Relaxed point defects in La2Au6Sn (P-3m1)

Each is one defect in a periodic cell, named by the atoms that it adds and removes. Nearby atoms may have rearranged, and its site needn't be the most stable one. Unless it was free, the lattice is the bulk crystal's, which may come from another functional.

One Sn vacancy (Au36La12Sn5), relaxed in r2SCAN:
53
Lattice="-9.7099 -5.606 0 9.7099 -5.606 0 0 0 11.2398" pbc="T T T"
Sn -3.237 -5.606 0
Sn 3.237 -5.606 0
La 0 -7.42 0.943
La -3.284 -1.896 0.943
La 3.284 -1.896 0.943
Au -8.243 -4.759 1.525
Au 8.243 -4.759 1.525
Au 0 -1.694 1.525
Au -3.132 -7.787 1.828
Au 3.132 -7.787 1.828
Au -5.178 -4.607 1.828
Au 5.178 -4.607 1.828
Au -1.4 -4.425 1.828
Au 1.4 -4.425 1.828
Au 0 -9.119 3.747
Au -1.813 -1.046 3.747
Au 1.813 -1.046 3.747
Au -5.023 -6.681 3.785
Au 5.023 -6.681 3.785
Au -1.413 -6.616 3.785
Au 1.413 -6.616 3.785
Au -3.274 -3.522 3.785
Au 3.274 -3.522 3.785
La -6.549 -3.781 4.628
La 6.549 -3.781 4.628
La 0 -3.65 4.628
Sn -3.237 -5.606 5.62
Sn 3.237 -5.606 5.62
Sn 0 0 5.62
La 0 -7.562 6.612
La -3.161 -1.825 6.612
La 3.161 -1.825 6.612
Au -3.274 -7.69 7.455
Au 3.274 -7.69 7.455
Au -7.897 -4.56 7.492
Au -1.413 -4.596 7.455
Au 1.413 -4.596 7.455
Au 7.897 -4.56 7.492
Au -5.023 -4.531 7.455
Au 5.023 -4.531 7.455
Au 0 -2.093 7.492
Au -1.4 -6.787 9.412
Au 1.4 -6.787 9.412
Au -5.178 -6.605 9.412
Au 5.178 -6.605 9.412
Au -3.132 -3.425 9.412
Au 3.132 -3.425 9.412
Au 0 -9.518 9.714
Au -1.467 -0.847 9.714
Au 1.467 -0.847 9.714
La 0 -3.792 10.297
La -6.426 -3.71 10.297
La 6.426 -3.71 10.297
